Relaxed structures from a DFT study of an N dangling bond (backed by two Si and one Ga) near the interface of Si3N4 on the polar faces of GaN

They can include metastable forms and reference structures, such as a clean host or a free molecule. Learned potentials proposed many of the starting structures, and made any amorphous part.

A reaction's end (Ga75H22N146Si50, net moment 1 μB), relaxed in r2SCAN:
293
Lattice="11.4786 0 0 -0.4415 11.4701 0 -0.2932 -0.2245 23.9293" pbc="T T T"
H 7.238 10.304 0.024
N 10.16 1.232 0.445
N 0.033 6.63 0.546
N 9.183 4.405 0.688
N 1.685 0.433 0.839
N 6.992 1.966 0.796
N 3.838 2.715 0.842
N 0.762 3.567 0.839
N 6.132 4.982 0.767
N 2.167 8.858 0.83
N 10.538 9.636 0.782
N 4.302 11.092 0.785
N 3.058 5.777 0.863
N 8.304 7.356 0.927
N 5.264 8.08 0.893
N 7.416 10.405 1.012
Ga 8.737 2.5 1.253
Ga 10.134 7.841 1.348
Ga 9.231 10.973 1.317
Ga 0.403 1.679 1.36
Ga 5.692 3.172 1.41
Ga 10.95 4.875 1.421
Ga 4.752 6.263 1.415
Ga 1.784 7.03 1.365
Ga 0.841 10.183 1.385
Ga 6.529 0.275 1.45
Ga 3.371 0.902 1.456
Ga 2.583 4.087 1.466
Ga 7.846 5.562 1.461
Ga 3.916 9.339 1.492
Ga 6.998 8.615 1.559
N 0.355 1.741 3.336
N 8.795 2.505 3.269
N 10.966 4.833 3.34
N 1.692 7.09 3.35
N 10.105 7.848 3.309
N 9.219 10.938 3.296
N 6.532 0.198 3.402
N 3.473 0.948 3.405
N 5.654 3.26 3.369
N 2.57 4.003 3.407
N 7.875 5.55 3.38
N 4.815 6.317 3.384
N 3.909 9.365 3.411
N 0.814 10.123 3.358
N 7.002 8.613 3.462
Ga 1.681 0.45 3.987
Ga 10.09 1.237 3.99
Ga 7.012 1.997 3.962
Ga 3.901 2.734 4.027
Ga 0.802 3.509 3.996
Ga 9.21 4.267 3.982
Ga 6.102 5.03 4.019
Ga 3.024 5.808 3.982
Ga -0.053 6.603 4.015
Ga 8.351 7.335 4.017
Ga 2.121 8.863 4.02
Ga 10.53 9.647 3.975
Ga 7.455 10.428 4.007
Ga 5.229 8.085 4.056
Ga 4.343 11.158 4.056
N 7.006 1.987 5.932
N 9.213 4.274 5.932
N 3.022 5.806 5.945
N 10.527 9.647 5.935
N 1.687 0.455 5.958
N 10.089 1.223 5.953
N 3.902 2.742 5.976
N 0.807 3.509 5.95
N 6.116 5.031 5.96
N -0.068 6.583 5.959
N 8.342 7.344 5.957
N 5.226 8.097 5.989
N 2.129 8.875 5.968
N 7.453 10.414 5.958
N 4.342 11.159 5.999
Ga 6.558 0.209 6.6
Ga 3.444 0.965 6.621
Ga 0.377 1.728 6.618
Ga 8.762 2.493 6.588
Ga 5.672 3.244 6.593
Ga 2.576 4.022 6.595
Ga 10.977 4.789 6.587
Ga 7.884 5.552 6.565
Ga 4.786 6.3 6.594
Ga 1.71 7.085 6.591
Ga 10.102 7.878 6.601
Ga 7.003 8.625 6.577
Ga 3.893 9.37 6.613
Ga 0.808 10.15 6.62
Ga 9.214 10.911 6.61
N 8.757 2.497 8.54
N 5.665 3.237 8.545
N 10.989 4.79 8.535
N 7.882 5.564 8.502
N 4.796 6.29 8.537
N 1.715 7.087 8.531
N 6.997 8.627 8.52
N 6.546 0.194 8.562
N 3.444 0.967 8.576
N 0.385 1.719 8.587
N 2.575 4.017 8.55
N 10.108 7.903 8.55
N 3.89 9.356 8.553
N 0.816 10.146 8.592
N 9.213 10.907 8.57
Ga 9.207 4.301 9.135
Ga -0.056 6.597 9.138
Ga 8.334 7.354 9.122
Ga 5.234 8.082 9.14
Ga 10.083 1.226 9.196
Ga 6.991 1.979 9.191
Ga 3.893 2.752 9.217
Ga 0.827 3.507 9.223
Ga 6.13 5.017 9.157
Ga 3.02 5.801 9.18
Ga 2.132 8.854 9.225
Ga 7.442 10.397 9.188
Ga 4.316 11.141 9.177
Ga 1.706 0.441 9.281
Ga 10.545 9.678 9.283
N 8.342 7.378 11.038
N 10.056 1.239 11.137
N 9.205 4.341 11.059
N 6.148 4.984 11.11
N 3.035 5.81 11.114
N -0.066 6.634 11.057
N 5.248 8.05 11.077
N 4.274 11.094 11.114
N 6.989 1.961 11.16
N 3.887 2.763 11.173
N 0.812 3.499 11.202
N 2.142 8.822 11.183
N 7.427 10.394 11.158
N 1.718 0.422 11.265
N 10.553 9.742 11.318
Ga 6.473 0.154 11.717
Ga 8.772 2.567 11.701
Ga 10.979 4.862 11.669
Ga 7.877 5.622 11.716
Ga 4.808 6.252 11.701
Ga 10.089 7.897 11.731
Ga 6.997 8.589 11.705
Ga 3.927 9.28 11.747
Ga 0.347 1.703 11.844
Ga 5.661 3.219 11.773
Ga 1.674 7.026 11.815
Ga 3.488 0.969 11.864
Ga 2.575 4.069 11.907
Ga 9.124 10.997 11.868
Ga 0.93 10.1 12.007
H 1.581 5.267 13.005
H 3.781 1.123 13.447
H 0.21 1.529 13.385
N 6.103 -0.015 13.55
N 8.931 2.952 13.558
N 10.756 5.212 13.602
N 8.056 5.778 13.641
N 4.994 6.104 13.608
N 9.977 7.831 13.632
N 6.972 8.287 13.597
N 4.055 8.684 13.747
N 2.995 4.206 13.821
N 1.373 7.173 13.755
N 9.025 -0.011 13.936
N 5.595 3.129 13.869
H -0.051 4.549 14.021
N 1.575 9.835 13.962
H 6.575 3.358 14.077
Si 9.124 4.575 14.093
H 4.268 9.625 14.117
Si 8.385 7.421 14.153
Si 5.486 7.612 14.199
Si -0.244 6.85 14.275
H 0.443 2.67 14.444
Si 4.593 4.641 14.373
Si 2.385 8.358 14.494
H 9.324 10.963 14.483
Si 5.594 1.317 14.575
Si 6.96 11.163 14.622
Si 8.83 1.709 14.714
N 0.549 3.407 15.148
N 7.253 1.362 15.284
Si 2.179 3.885 15.287
Si 0.893 10.606 15.256
N 1.518 0.812 15.514
N 10.669 10.644 15.683
N 9.19 4.324 15.76
N 4.654 0.447 15.91
N 10.095 1.836 15.91
N 3.373 2.728 15.867
N 5.688 7.644 15.91
N 8.463 7.853 15.862
N 6.589 10.166 15.934
N -0.393 6.789 16.023
N 4.729 4.822 16.103
Si 10.608 3.46 16.173
N 2.803 8.044 16.179
Si -0.107 0.804 16.289
Si 3.021 1.165 16.291
H 9.038 5.114 16.373
N 1.961 5.251 16.396
Si 7.034 8.58 16.449
Si 9.799 7.582 16.906
Si 4.374 7.925 16.91
N 1.29 10.031 16.9
Si 5.273 10.858 16.926
Si 4.547 3.332 16.996
H 6.426 2.049 17.071
Si 3.456 5.386 17.208
Si 0.504 5.75 17.154
Si -0.364 10.194 17.303
N 4.249 9.573 17.541
N 11.076 4.206 17.613
Si 2.51 9.168 17.61
N 5.701 2.348 17.73
H 6.81 6.039 17.846
N 2.594 1.342 17.938
N 10.303 8.912 17.946
N -0.146 0.312 18.009
N 9.396 6.429 18.095
N 4.065 6.692 18.107
N 6.859 0.111 18.18
N 3.498 3.995 18.206
N 7.086 8.758 18.161
H 2.044 0.604 18.352
N 0.608 6.742 18.591
H 8.745 2.133 18.653
Si 7.926 5.984 18.803
Si 2.672 2.724 18.944
Si 7.374 10.351 18.888
N 9.644 2.2 19.124
Si 10.063 3.88 19.054
Si 5.92 1.264 19.16
N 8.356 4.418 19.341
N 2.107 8.845 19.342
Si 10.362 0.679 19.426
Si 10.568 6.506 19.376
N 8.98 10.665 19.511
Si 6.503 8.117 19.728
Si 10.112 9.29 19.651
Si 4.278 6.269 19.832
Si 1.607 7.262 19.947
N 4.979 -0.072 19.959
N 1.296 3.021 19.968
N 3.811 2.296 20.13
N 10.93 4.971 20.079
N 5.43 4.894 20.172
N 2.566 5.853 20.277
N 7.5 6.853 20.256
N 9.901 7.764 20.323
N 4.895 7.916 20.281
N 6.641 9.746 20.325
N 6.402 2.466 20.377
Si 7.118 4.029 20.443
N 2.143 0.313 20.515
Si 1.125 4.647 20.617
N -0.027 9.883 20.606
Si 1.719 10.058 20.592
Si 3.777 0.735 20.803
Si 4.897 3.361 20.762
Si 4.782 9.73 20.811
N 10.989 0.931 21.14
Si 1.13 1.592 21.06
H -0.387 10.697 21.121
Si 8.697 7.367 21.477
H 0.166 8.228 21.527
N 0.707 7.363 21.567
N 3.139 9.871 21.684
Si 7.263 10.09 21.924
N 8.363 0.282 22.151
N 7.365 4.298 22.18
N 0.775 4.826 22.326
N 8.209 8.742 22.326
N 4.518 3.634 22.42
N 9.549 6.022 22.367
N 5.531 10.142 22.412
H 7.563 0.82 22.505
N 4.079 0.935 22.479
Si 9.803 1.256 22.505
N 1.676 2.298 22.541
N 10.121 3.031 22.523
H 5.497 6.118 22.567
Si -0.161 6.234 22.654
Si 8.97 4.393 22.842
Si 5.788 4.721 22.948
Si 0.381 3.349 23.047
Si 4.052 10.824 22.966
Si 3.429 2.403 23.051
H 1.933 8.631 23.737
H 10.172 9.396 23.69
H 7.955 7.286 23.846
H 5.01 7.91 23.803

A reaction's end (Ga75H22N146Si50, net moment 1 μB), relaxed in HSE06:
293
Lattice="11.4786 0 0 -0.4415 11.4701 0 -0.2932 -0.2245 23.9293" pbc="T T T"
H 7.237 10.298 0.025
N 10.162 1.233 0.444
N 0.031 6.631 0.539
N 9.185 4.408 0.684
N 6.994 1.965 0.817
N 3.84 2.716 0.838
N 0.764 3.568 0.833
N 6.134 4.982 0.763
N 2.166 8.858 0.838
N 10.538 9.636 0.79
N 4.304 11.088 0.779
N 1.686 0.433 0.86
N 3.056 5.777 0.884
N 8.306 7.358 0.929
N 5.265 8.078 0.901
N 7.417 10.402 1.011
Ga 8.74 2.501 1.252
Ga 9.23 10.972 1.317
Ga 0.404 1.683 1.359
Ga 5.692 3.174 1.409
Ga 10.953 4.876 1.414
Ga 4.754 6.261 1.418
Ga 1.781 7.03 1.368
Ga 10.135 7.84 1.352
Ga 0.84 10.183 1.394
Ga 6.53 0.271 1.451
Ga 3.376 0.903 1.453
Ga 2.583 4.084 1.467
Ga 7.847 5.562 1.458
Ga 3.917 9.338 1.496
Ga 6.999 8.614 1.564
N 0.352 1.741 3.337
N 8.796 2.504 3.27
N 10.965 4.832 3.336
N 10.104 7.844 3.314
N 9.217 10.936 3.298
N 6.531 0.193 3.404
N 3.475 0.946 3.404
N 5.652 3.26 3.37
N 2.567 3.999 3.409
N 7.873 5.548 3.379
N 4.814 6.315 3.388
N 1.689 7.088 3.354
N 3.907 9.362 3.415
N 0.812 10.12 3.367
N 7.001 8.61 3.467
Ga 1.68 0.45 3.983
Ga 10.089 1.235 3.99
Ga 7.01 1.994 3.955
Ga 3.899 2.732 4.028
Ga 0.8 3.508 3.997
Ga 9.209 4.266 3.981
Ga 6.101 5.028 4.021
Ga 3.022 5.804 3.981
Ga -0.055 6.599 4.018
Ga 8.35 7.332 4.019
Ga 2.119 8.859 4.024
Ga 10.527 9.645 3.978
Ga 7.454 10.425 4.009
Ga 5.227 8.081 4.061
Ga 4.342 11.155 4.057
N 7.003 1.982 5.928
N 9.209 4.271 5.933
N 3.017 5.801 5.948
N 10.523 9.642 5.938
N 1.684 0.452 5.956
N 10.087 1.218 5.953
N 3.898 2.738 5.978
N 0.804 3.506 5.953
N 6.111 5.029 5.963
N -0.071 6.579 5.965
N 8.339 7.339 5.961
N 5.223 8.09 5.995
N 2.127 8.869 5.973
N 7.45 10.408 5.961
N 4.339 11.153 6
Ga 6.556 0.204 6.598
Ga 3.442 0.959 6.618
Ga 0.374 1.725 6.617
Ga 8.758 2.487 6.582
Ga 5.67 3.238 6.59
Ga 2.573 4.019 6.599
Ga 10.974 4.784 6.59
Ga 7.879 5.548 6.565
Ga 4.778 6.294 6.602
Ga 1.708 7.079 6.597
Ga 10.098 7.873 6.604
Ga 6.999 8.62 6.58
Ga 3.891 9.366 6.614
Ga 0.804 10.147 6.617
Ga 9.211 10.906 6.611
N 8.752 2.488 8.534
N 5.663 3.23 8.541
N 10.982 4.784 8.54
N 7.871 5.559 8.503
N 1.71 7.08 8.541
N 6.99 8.62 8.526
N 6.543 0.187 8.56
N 3.442 0.957 8.573
N 0.38 1.716 8.585
N 2.573 4.012 8.557
N 4.78 6.281 8.55
N 10.102 7.896 8.555
N 3.888 9.349 8.554
N 0.81 10.141 8.588
N 9.208 10.902 8.572
Ga 9.196 4.291 9.123
Ga -0.062 6.59 9.141
Ga 8.327 7.347 9.124
Ga 5.228 8.072 9.145
Ga 10.08 1.221 9.193
Ga 6.988 1.971 9.186
Ga 3.894 2.741 9.209
Ga 0.824 3.502 9.23
Ga 6.119 5.009 9.159
Ga 3.006 5.792 9.208
Ga 2.127 8.855 9.217
Ga 7.437 10.391 9.19
Ga 4.315 11.134 9.178
Ga 1.7 0.436 9.275
Ga 10.54 9.673 9.283
N 9.178 4.326 11.046
N 8.335 7.368 11.042
N 10.053 1.236 11.136
N 6.13 4.972 11.112
N -0.072 6.623 11.064
N 5.239 8.033 11.084
N 4.278 11.08 11.115
N 6.988 1.949 11.153
N 3.901 2.739 11.162
N 0.818 3.509 11.208
N 2.997 5.798 11.16
N 2.138 8.835 11.176
N 7.424 10.386 11.162
N 1.711 0.42 11.252
N 10.548 9.735 11.318
Ga 6.472 0.149 11.722
Ga 8.763 2.555 11.701
Ga 10.936 4.85 11.656
Ga 7.861 5.612 11.711
Ga 4.792 6.238 11.722
Ga 10.082 7.89 11.732
Ga 6.99 8.579 11.708
Ga 3.926 9.272 11.746
Ga 0.348 1.706 11.836
Ga 5.664 3.201 11.776
Ga 1.659 7.063 11.804
Ga 3.484 0.95 11.861
Ga 2.619 4.029 11.916
Ga 9.123 10.994 11.864
Ga 0.923 10.108 12.004
H 0.945 4.779 13.099
H 1.457 5.296 13.277
H 3.726 1.101 13.44
H 0.215 1.542 13.384
N 6.119 0.009 13.561
N 8.9 2.949 13.559
N 10.609 5.295 13.568
N 8.042 5.776 13.638
N 5.037 6.087 13.619
N 9.973 7.83 13.635
N 6.971 8.288 13.603
N 1.367 7.177 13.747
N 4.049 8.672 13.745
N 3.059 4.207 13.809
N 9.033 -0.007 13.942
N 5.626 3.107 13.883
N 1.572 9.842 13.96
H 6.611 3.323 14.069
Si 9.092 4.558 14.116
H 4.265 9.608 14.12
Si 8.379 7.421 14.159
Si 5.487 7.606 14.203
H 0.386 2.837 14.335
Si -0.247 6.845 14.286
Si 4.625 4.619 14.385
Si 2.374 8.363 14.491
H 9.336 10.975 14.49
Si 5.632 1.329 14.603
Si 6.971 11.167 14.63
Si 8.847 1.708 14.722
N 0.536 3.511 15.085
N 7.278 1.353 15.312
Si 2.19 3.917 15.255
Si 0.903 10.625 15.254
N 1.53 0.832 15.512
N 10.681 10.67 15.674
N 9.156 4.315 15.778
N 4.668 0.47 15.911
N 10.134 1.869 15.881
N 3.366 2.749 15.874
N 5.686 7.649 15.912
N 8.462 7.851 15.865
N 6.592 10.168 15.937
N -0.389 6.796 16.024
Si 10.627 3.506 16.129
N 4.747 4.819 16.115
N 2.801 8.059 16.176
Si -0.086 0.83 16.279
Si 3.03 1.185 16.29
H 9.007 5.107 16.387
N 1.978 5.268 16.393
Si 7.032 8.583 16.45
Si 9.804 7.586 16.906
Si 4.372 7.936 16.908
N 1.291 10.048 16.894
Si 5.279 10.868 16.926
Si 4.543 3.333 17.002
H 6.421 2.045 17.081
Si 0.514 5.757 17.146
Si 3.467 5.389 17.207
Si -0.364 10.213 17.292
N 4.246 9.585 17.53
N 11.084 4.225 17.59
Si 2.51 9.179 17.6
N 5.692 2.343 17.733
N 2.601 1.351 17.937
H 6.814 6.057 17.851
N 10.306 8.924 17.932
N -0.145 0.326 17.998
N 9.403 6.435 18.095
N 4.068 6.701 18.103
N 6.85 0.116 18.183
N 3.507 4.006 18.216
N 7.086 8.765 18.161
H 2.065 0.608 18.355
N 0.612 6.752 18.583
H 8.752 2.15 18.66
Si 7.934 5.995 18.805
Si 2.683 2.728 18.946
Si 7.374 10.359 18.883
Si 10.073 3.896 19.032
N 9.659 2.216 19.111
Si 5.91 1.272 19.163
N 8.363 4.429 19.338
N 2.112 8.852 19.332
Si 10.369 0.692 19.417
Si 10.578 6.516 19.373
N 8.984 10.677 19.497
Si 10.115 9.302 19.635
Si 6.506 8.123 19.725
Si 4.281 6.277 19.824
Si 1.609 7.268 19.934
N 4.985 -0.069 19.962
N 1.309 3.031 19.968
N 3.824 2.291 20.128
N 10.941 4.978 20.065
N 5.434 4.903 20.18
N 2.569 5.864 20.271
N 7.504 6.86 20.256
N 9.903 7.777 20.314
N 4.899 7.924 20.273
N 6.646 9.752 20.322
N 6.406 2.479 20.37
Si 7.119 4.045 20.438
N 2.146 0.32 20.509
Si 1.132 4.659 20.61
N -0.021 9.894 20.586
Si 1.724 10.065 20.577
Si 3.779 0.73 20.806
Si 4.904 3.364 20.761
Si 4.788 9.739 20.805
N 10.995 0.94 21.135
Si 1.137 1.603 21.053
H -0.379 10.707 21.1
N 0.699 7.363 21.545
Si 8.701 7.375 21.469
H 0.153 8.221 21.496
N 3.146 9.887 21.67
Si 7.269 10.092 21.918
N 8.375 0.279 22.152
N 7.369 4.303 22.175
N 0.776 4.83 22.318
N 8.21 8.743 22.323
N 4.523 3.631 22.417
N 9.551 6.026 22.358
N 5.536 10.146 22.404
H 7.572 0.823 22.484
N 4.078 0.936 22.48
Si 9.812 1.258 22.504
N 1.68 2.303 22.538
N 10.125 3.033 22.525
H 5.496 6.117 22.566
Si -0.163 6.235 22.642
Si 8.974 4.396 22.838
Si 5.792 4.72 22.941
Si 3.431 2.405 23.046
Si 0.383 3.353 23.041
Si 4.058 10.826 22.959
H 1.929 8.635 23.748
H 10.174 9.395 23.701
H 7.962 7.292 23.849
H 5.011 7.907 23.813

A reaction's end (Ga75H22N146Si50, net moment 1 μB), relaxed in HSE06:
293
Lattice="11.4786 0 0 -0.4415 11.4701 0 -0.2932 -0.2245 23.9293" pbc="T T T"
H 7.243 10.3 0.025
N 10.162 1.232 0.446
N 0.03 6.63 0.539
N 9.184 4.406 0.684
N 6.994 1.965 0.815
N 3.84 2.714 0.839
N 0.763 3.567 0.834
N 6.133 4.981 0.763
N 2.167 8.858 0.837
N 10.538 9.636 0.79
N 4.305 11.088 0.778
N 1.686 0.432 0.859
N 3.057 5.777 0.883
N 8.306 7.358 0.929
N 5.266 8.079 0.9
N 7.418 10.402 1.012
Ga 8.739 2.5 1.254
Ga 9.231 10.972 1.32
Ga 0.404 1.681 1.361
Ga 5.692 3.173 1.41
Ga 10.952 4.875 1.415
Ga 4.754 6.262 1.418
Ga 1.781 7.03 1.367
Ga 10.135 7.841 1.352
Ga 0.841 10.183 1.394
Ga 6.53 0.271 1.452
Ga 3.376 0.902 1.454
Ga 2.583 4.084 1.467
Ga 7.847 5.562 1.458
Ga 3.917 9.338 1.495
Ga 7 8.615 1.564
N 0.354 1.741 3.338
N 8.797 2.505 3.271
N 10.967 4.832 3.336
N 10.105 7.846 3.314
N 9.219 10.937 3.3
N 6.533 0.195 3.404
N 3.476 0.947 3.405
N 5.654 3.261 3.37
N 2.569 4 3.408
N 7.876 5.549 3.378
N 4.817 6.316 3.388
N 1.691 7.09 3.352
N 3.909 9.364 3.413
N 0.814 10.122 3.366
N 7.003 8.612 3.467
Ga 1.682 0.45 3.984
Ga 10.09 1.236 3.992
Ga 7.012 1.996 3.958
Ga 3.901 2.733 4.028
Ga 0.802 3.509 3.997
Ga 9.211 4.267 3.981
Ga 6.104 5.029 4.021
Ga 3.024 5.806 3.979
Ga -0.053 6.601 4.016
Ga 8.351 7.333 4.019
Ga 2.122 8.861 4.023
Ga 10.53 9.646 3.979
Ga 7.456 10.427 4.01
Ga 5.229 8.083 4.059
Ga 4.344 11.156 4.058
N 7.007 1.985 5.931
N 9.213 4.273 5.932
N 3.022 5.804 5.945
N 10.527 9.645 5.938
N 1.688 0.454 5.958
N 10.09 1.221 5.955
N 3.902 2.74 5.977
N 0.807 3.508 5.951
N 6.117 5.03 5.961
N -0.068 6.581 5.961
N 8.342 7.342 5.96
N 5.227 8.095 5.992
N 2.13 8.873 5.971
N 7.453 10.412 5.961
N 4.343 11.157 6.001
Ga 6.559 0.207 6.6
Ga 3.445 0.963 6.621
Ga 0.378 1.727 6.617
Ga 8.762 2.492 6.587
Ga 5.673 3.242 6.592
Ga 2.577 4.021 6.594
Ga 10.977 4.787 6.588
Ga 7.885 5.55 6.567
Ga 4.786 6.298 6.594
Ga 1.711 7.083 6.591
Ga 10.102 7.875 6.603
Ga 7.004 8.623 6.579
Ga 3.894 9.369 6.614
Ga 0.808 10.148 6.619
Ga 9.214 10.909 6.612
N 8.757 2.496 8.54
N 5.666 3.235 8.544
N 2.576 4.016 8.55
N 10.989 4.788 8.537
N 7.882 5.562 8.504
N 4.795 6.287 8.538
N 1.715 7.084 8.533
N 6.996 8.625 8.523
N 6.547 0.192 8.563
N 3.445 0.963 8.576
N 0.385 1.718 8.586
N 10.107 7.901 8.552
N 3.891 9.353 8.554
N 0.816 10.142 8.591
N 9.212 10.905 8.573
Ga 9.208 4.298 9.136
Ga -0.056 6.595 9.139
Ga 8.333 7.352 9.123
Ga 5.234 8.079 9.141
Ga 10.084 1.225 9.193
Ga 6.992 1.977 9.19
Ga 3.894 2.749 9.214
Ga 0.828 3.506 9.222
Ga 6.129 5.015 9.157
Ga 3.02 5.798 9.183
Ga 2.131 8.852 9.223
Ga 7.441 10.395 9.19
Ga 4.318 11.138 9.178
Ga 1.705 0.438 9.277
Ga 10.545 9.675 9.283
N 8.34 7.375 11.04
N 10.056 1.238 11.135
N 9.207 4.338 11.061
N 6.148 4.979 11.11
N 3.032 5.808 11.119
N -0.068 6.632 11.058
N 5.247 8.045 11.079
N 4.278 11.088 11.116
N 6.99 1.96 11.159
N 3.889 2.759 11.17
N 0.816 3.501 11.202
N 2.142 8.82 11.182
N 7.426 10.392 11.162
N 1.717 0.418 11.257
N 10.552 9.738 11.318
Ga 6.474 0.155 11.72
Ga 8.773 2.564 11.701
Ga 10.981 4.861 11.669
Ga 7.878 5.618 11.716
Ga 4.808 6.246 11.704
Ga 10.087 7.893 11.733
Ga 6.996 8.584 11.707
Ga 3.926 9.274 11.744
Ga 0.35 1.702 11.835
Ga 5.66 3.215 11.772
Ga 1.671 7.027 11.813
Ga 3.487 0.963 11.858
Ga 2.58 4.064 11.903
Ga 9.125 10.997 11.862
Ga 0.929 10.099 12.002
H 1.581 5.282 13.039
H 3.754 1.115 13.444
H 0.216 1.528 13.383
N 6.108 0.005 13.556
N 8.931 2.95 13.557
N 10.76 5.207 13.603
N 8.06 5.771 13.639
N 5 6.093 13.61
N 9.973 7.821 13.632
N 6.969 8.276 13.599
N 4.052 8.675 13.746
N 2.987 4.218 13.82
N 1.368 7.173 13.755
N 9.024 -0.003 13.943
N 5.589 3.123 13.877
H -0.052 4.546 14.027
N 1.572 9.832 13.962
H 6.566 3.36 14.083
Si 9.13 4.572 14.089
H 4.267 9.611 14.119
Si 8.382 7.411 14.154
Si 5.484 7.603 14.198
Si -0.249 6.846 14.273
Si 4.584 4.635 14.377
H 0.452 2.665 14.457
Si 2.381 8.358 14.493
H 9.323 10.974 14.49
Si 5.607 1.329 14.589
Si 6.96 11.175 14.627
Si 8.837 1.712 14.718
N 0.554 3.406 15.154
N 7.26 1.367 15.295
Si 2.181 3.893 15.291
Si 0.898 10.606 15.258
N 1.524 0.811 15.519
N 10.676 10.649 15.682
N 9.195 4.319 15.755
N 4.66 0.46 15.91
N 10.106 1.838 15.908
N 3.374 2.735 15.865
N 5.686 7.644 15.909
N 8.46 7.849 15.862
N 6.588 10.169 15.933
N -0.399 6.785 16.021
N 4.717 4.824 16.107
Si 10.613 3.462 16.171
N 2.803 8.045 16.178
Si -0.097 0.806 16.288
Si 3.026 1.172 16.291
H 9.041 5.107 16.369
N 1.954 5.252 16.403
Si 7.031 8.582 16.443
Si 9.798 7.58 16.904
Si 4.374 7.929 16.908
N 1.29 10.03 16.898
Si 5.275 10.863 16.924
Si 4.539 3.335 16.999
H 6.414 2.042 17.073
Si 3.448 5.389 17.211
Si 0.493 5.75 17.155
Si -0.363 10.197 17.301
N 4.246 9.577 17.53
N 11.07 4.213 17.612
Si 2.511 9.166 17.603
N 5.69 2.345 17.728
N 2.593 1.351 17.935
H 6.81 6.048 17.85
N 10.302 8.912 17.939
N -0.144 0.312 18.007
N 9.399 6.428 18.096
N 4.062 6.697 18.106
N 6.846 0.115 18.18
N 3.499 4 18.212
N 7.082 8.763 18.157
H 2.043 0.613 18.346
N 0.604 6.745 18.587
H 8.74 2.142 18.685
Si 7.929 5.989 18.804
Si 2.677 2.724 18.947
Si 7.369 10.356 18.881
N 9.654 2.207 19.121
Si 10.065 3.889 19.052
Si 5.904 1.271 19.16
N 8.358 4.424 19.344
N 2.11 8.845 19.335
Si 10.366 0.683 19.424
Si 10.569 6.511 19.378
N 8.978 10.67 19.5
Si 10.109 9.296 19.64
Si 6.503 8.12 19.722
Si 4.277 6.274 19.827
Si 1.604 7.263 19.937
N 4.981 -0.072 19.958
N 1.305 3.028 19.971
N 3.822 2.286 20.124
N 10.935 4.976 20.076
N 5.428 4.899 20.18
N 2.565 5.859 20.272
N 7.499 6.856 20.254
N 9.897 7.772 20.319
N 4.896 7.921 20.273
N 6.642 9.749 20.319
N 6.401 2.476 20.369
Si 7.113 4.042 20.442
N 2.142 0.317 20.508
Si 1.128 4.656 20.614
N -0.025 9.888 20.588
Si 1.72 10.061 20.578
Si 3.776 0.726 20.805
Si 4.9 3.359 20.762
Si 4.785 9.736 20.803
N 10.993 0.933 21.14
Si 1.133 1.598 21.056
H -0.382 10.7 21.104
N 0.696 7.359 21.548
Si 8.693 7.37 21.471
H 0.15 8.218 21.498
N 3.143 9.885 21.669
Si 7.265 10.089 21.917
N 8.372 0.275 22.154
N 7.365 4.299 22.177
N 0.774 4.827 22.323
N 8.202 8.739 22.323
N 4.519 3.629 22.417
N 9.546 6.023 22.361
N 5.533 10.144 22.402
H 7.57 0.818 22.489
N 4.075 0.934 22.478
Si 9.809 1.254 22.508
N 1.677 2.3 22.54
N 10.123 3.029 22.526
H 5.491 6.114 22.564
Si -0.168 6.231 22.644
Si 8.971 4.393 22.84
Si 5.788 4.717 22.943
Si 3.428 2.402 23.048
Si 0.38 3.35 23.043
Si 4.056 10.825 22.958
H 1.929 8.635 23.746
H 10.175 9.396 23.701
H 7.962 7.293 23.849
H 5.013 7.908 23.812
